Relaxed structures: Pm-3m LaZn(110) on Fm-3m Al(111)

7 cells of LaZn(110) on 20 of Al(111), with [2-21] along [01-1]; the film is strained by +0.6% and −1.4% in the plane and +0.8% along its normal. The learned potential PET-MAD placed the film on the substrate, for up to three pairs of terminations. DFT then relaxed up to 6 Å on each side of the interface, with the rest of the substrate held and the rest of the film rigid, and the same atoms of each slab alone.

The interface (120 Al, 35 La and 35 Zn atoms), relaxed in r2SCAN+rVV10:
190
Lattice="-5.6254 -9.7434 0 11.2508 -4.8717 0 0 0 38.4" pbc="T T F"
Al 4.217 -13.812 6.885
Al -0.002 -11.376 6.885
Al 2.811 -11.376 6.885
Al 5.624 -11.376 6.885
Al -4.221 -8.941 6.885
Al -1.408 -8.941 6.885
Al 1.405 -8.941 6.885
Al 4.217 -8.941 6.885
Al 7.03 -8.941 6.885
Al -2.814 -6.505 6.885
Al -0.002 -6.505 6.885
Al 2.811 -6.505 6.885
Al 5.624 -6.505 6.885
Al 8.436 -6.505 6.885
Al -1.408 -4.069 6.885
Al 1.405 -4.069 6.885
Al 4.217 -4.069 6.885
Al 7.03 -4.069 6.885
Al -0.002 -1.633 6.885
Al 2.811 -1.633 6.885
Al 2.814 -12.995 9.203
Al 5.627 -12.995 9.203
Al -1.405 -10.559 9.203
Al 1.408 -10.559 9.203
Al 4.221 -10.559 9.203
Al 7.033 -10.559 9.203
Al -2.811 -8.124 9.203
Al 0.002 -8.124 9.203
Al 2.814 -8.124 9.203
Al 5.627 -8.124 9.203
Al 8.44 -8.124 9.203
Al -1.405 -5.688 9.203
Al 1.408 -5.688 9.203
Al 4.221 -5.688 9.203
Al 7.033 -5.688 9.203
Al 9.846 -5.688 9.203
Al 0.002 -3.252 9.203
Al 2.814 -3.252 9.203
Al 5.627 -3.252 9.203
Al 1.408 -0.816 9.203
Al 1.406 -12.179 11.5
Al 4.219 -12.179 11.5
Al -2.813 -9.743 11.5
Al 0 -9.743 11.5
Al 2.813 -9.743 11.5
Al 5.625 -9.743 11.5
Al -4.219 -7.308 11.5
Al -1.406 -7.308 11.5
Al 1.406 -7.308 11.5
Al 4.219 -7.308 11.5
Al 7.032 -7.308 11.5
Al -2.813 -4.872 11.5
Al 0 -4.872 11.5
Al 2.813 -4.872 11.5
Al 5.625 -4.872 11.5
Al 8.438 -4.872 11.5
Al -1.406 -2.436 11.5
Al 1.406 -2.436 11.5
Al 4.219 -2.436 11.5
Al 0 0 11.5
Al 4.219 -13.803 13.796
Al 0 -11.367 13.796
Al 2.813 -11.367 13.796
Al 5.625 -11.367 13.796
Al -4.219 -8.931 13.796
Al -1.406 -8.931 13.796
Al 1.406 -8.931 13.796
Al 4.219 -8.931 13.796
Al 7.032 -8.931 13.796
Al -2.813 -6.496 13.796
Al 0 -6.496 13.796
Al 2.813 -6.496 13.796
Al 5.625 -6.496 13.796
Al 8.438 -6.496 13.796
Al -1.406 -4.06 13.796
Al 1.406 -4.06 13.796
Al 4.219 -4.06 13.796
Al 7.032 -4.06 13.796
Al 0 -1.624 13.796
Al 2.813 -1.624 13.796
Al 0.025 -8.174 16.029
Al -1.41 -5.635 16.034
Al 2.812 -3.197 16.044
Al 2.789 -12.993 16.138
Al 7.028 -10.546 16.111
Al -2.865 -8.136 16.057
Al 1.354 -5.713 16.069
Al 4.248 -5.718 16.059
Al 5.606 -12.964 16.158
Al -1.433 -10.577 16.22
Al 1.395 -10.587 16.156
Al 4.191 -10.537 16.157
Al 2.784 -8.132 16.163
Al 5.627 -8.144 16.16
Al 8.448 -8.11 16.165
Al 7.034 -5.704 16.164
Al 9.86 -5.669 16.167
Al 5.603 -3.268 16.244
Al 0.019 -3.233 16.155
Al 1.401 -0.78 16.188
Al -1.397 -7.299 18.046
Al 2.835 -4.83 18.085
Al 4.236 -12.077 18.42
Al -0.11 -9.732 18.431
Al 4.059 -7.296 18.437
Al -2.611 -4.881 18.433
Al 1.541 -2.398 18.447
Al 5.599 -14.477 18.547
Al 7.1 -12.029 18.461
Al 2.678 -9.743 18.515
Al 5.566 -9.654 18.492
Al 7.083 -7.424 18.512
Al 1.298 -7.277 18.48
Al 5.569 -5.042 18.502
Al 8.431 -5.013 18.47
Al 0.141 -4.867 18.513
Al -1.247 -2.426 18.518
Al 1.46 -12.328 18.557
Al -2.865 -9.621 18.624
Al 4.325 -2.495 18.756
Zn -4.341 -8.396 20.732
Zn 8.517 -6.942 20.747
Zn -1.062 -4.282 20.703
Zn 4.09 -9.975 20.771
Zn 2.383 -7.781 20.768
Zn 5.894 -3.835 20.782
Zn -2.158 -10.839 20.904
La -1.107 -7.553 20.943
La 2.566 -4.441 20.993
La 3.535 -13.349 21.136
La 1.007 -10.606 21.212
La 7.196 -10.114 21.18
La 5.409 -6.945 21.211
La 0.332 -1.522 21.257
La 5.507 -11.623 23.634
La -3.271 -9.489 23.637
La 0.719 -6.065 23.649
La 7.17 -5.351 23.641
La 4.704 -2.59 23.625
La 3.15 -8.839 23.68
La -1.725 -3.272 23.657
Zn 2.314 -11.967 23.846
Zn -0.123 -9.132 23.796
Zn -2.493 -6.406 23.78
Zn 3.908 -5.671 23.785
Zn 1.547 -2.948 23.825
Zn 6.34 -8.494 23.863
Zn 10.35 -4.991 23.865
La 3.504 -13.358 26.369
Zn -2.121 -10.922 26.369
La 1.093 -10.574 26.369
Zn 4.308 -10.226 26.369
La 7.522 -9.878 26.369
Zn -4.532 -8.138 26.369
La -1.318 -7.79 26.369
Zn 1.897 -7.442 26.369
La 5.111 -7.094 26.369
Zn 8.326 -6.746 26.369
Zn -0.514 -4.659 26.369
La 2.7 -4.311 26.369
Zn 5.915 -3.963 26.369
La 0.289 -1.527 26.369
La 5.521 -11.619 28.939
La -3.319 -9.532 28.939
La 3.11 -8.836 28.939
La 0.699 -6.052 28.939
La 7.128 -5.356 28.939
La -1.711 -3.268 28.939
La 4.718 -2.572 28.939
Zn 2.309 -11.96 29.11
Zn -0.102 -9.176 29.11
Zn 6.327 -8.48 29.11
Zn -2.513 -6.392 29.11
Zn 3.916 -5.696 29.11
Zn 10.345 -5 29.11
Zn 1.505 -2.912 29.11
Zn -2.115 -10.916 31.515
Zn 4.314 -10.22 31.515
Zn -4.526 -8.132 31.515
Zn 1.903 -7.436 31.515
Zn 8.332 -6.74 31.515
Zn -0.508 -4.652 31.515
Zn 5.921 -3.956 31.515
La 3.506 -13.351 31.644
La 1.096 -10.567 31.644
La 7.525 -9.871 31.644
La -1.315 -7.784 31.644
La 5.114 -7.088 31.644
La 2.703 -4.304 31.644
La 0.292 -1.52 31.644

The strained slab of Pm-3m LaZn(110) alone (35 La and 35 Zn atoms), relaxed in r2SCAN+rVV10:
70
Lattice="-5.6254 -9.7434 0 11.2508 -4.8717 0 0 0 24" pbc="T T F"
La 3.45 -13.264 6.741
La 1.041 -10.479 6.737
La 7.468 -9.784 6.738
La -1.372 -7.694 6.74
La 5.058 -6.999 6.741
La 2.646 -4.216 6.738
La 0.237 -1.429 6.741
Zn -2.171 -10.828 6.916
Zn 4.255 -10.13 6.914
Zn -4.584 -8.042 6.914
Zn 1.846 -7.349 6.915
Zn 8.276 -6.654 6.914
Zn -0.568 -4.561 6.914
Zn 5.86 -3.865 6.913
Zn -0.167 -9.094 9.25
Zn 2.24 -11.873 9.252
Zn 6.263 -8.397 9.252
Zn -2.582 -6.304 9.253
Zn 3.845 -5.61 9.252
Zn 10.278 -4.915 9.255
Zn 1.441 -2.828 9.252
La 5.456 -11.529 9.44
La -3.382 -9.438 9.441
La 3.048 -8.744 9.442
La 0.633 -5.962 9.44
La 7.063 -5.265 9.438
La -1.773 -3.175 9.441
La 4.655 -2.482 9.441
La 3.443 -13.27 12.005
Zn -2.183 -10.834 12.005
La 1.032 -10.486 12.005
Zn 4.246 -10.138 12.005
La 7.461 -9.79 12.005
Zn -4.593 -8.05 12.005
La -1.379 -7.702 12.005
Zn 1.836 -7.354 12.005
La 5.05 -7.006 12.005
Zn 8.265 -6.658 12.005
Zn -0.575 -4.57 12.005
La 2.639 -4.222 12.005
Zn 5.854 -3.874 12.005
La 0.228 -1.438 12.005
La 5.46 -11.531 14.575
La -3.38 -9.443 14.575
La 3.049 -8.747 14.575
La 0.638 -5.963 14.575
La 7.067 -5.267 14.575
La -1.773 -3.179 14.575
La 4.656 -2.483 14.575
Zn 2.247 -11.871 14.746
Zn -0.163 -9.088 14.746
Zn 6.266 -8.392 14.746
Zn -2.574 -6.304 14.746
Zn 3.855 -5.608 14.746
Zn 10.284 -4.912 14.746
Zn 1.444 -2.824 14.746
Zn -2.176 -10.828 17.151
Zn 4.253 -10.132 17.151
Zn -4.587 -8.044 17.151
Zn 1.842 -7.348 17.151
Zn 8.271 -6.652 17.151
Zn -0.569 -4.564 17.151
Zn 5.86 -3.868 17.151
La 3.445 -13.263 17.28
La 1.034 -10.479 17.28
La 7.463 -9.783 17.28
La -1.376 -7.695 17.28
La 5.053 -6.999 17.28
La 2.642 -4.215 17.28
La 0.231 -1.431 17.28
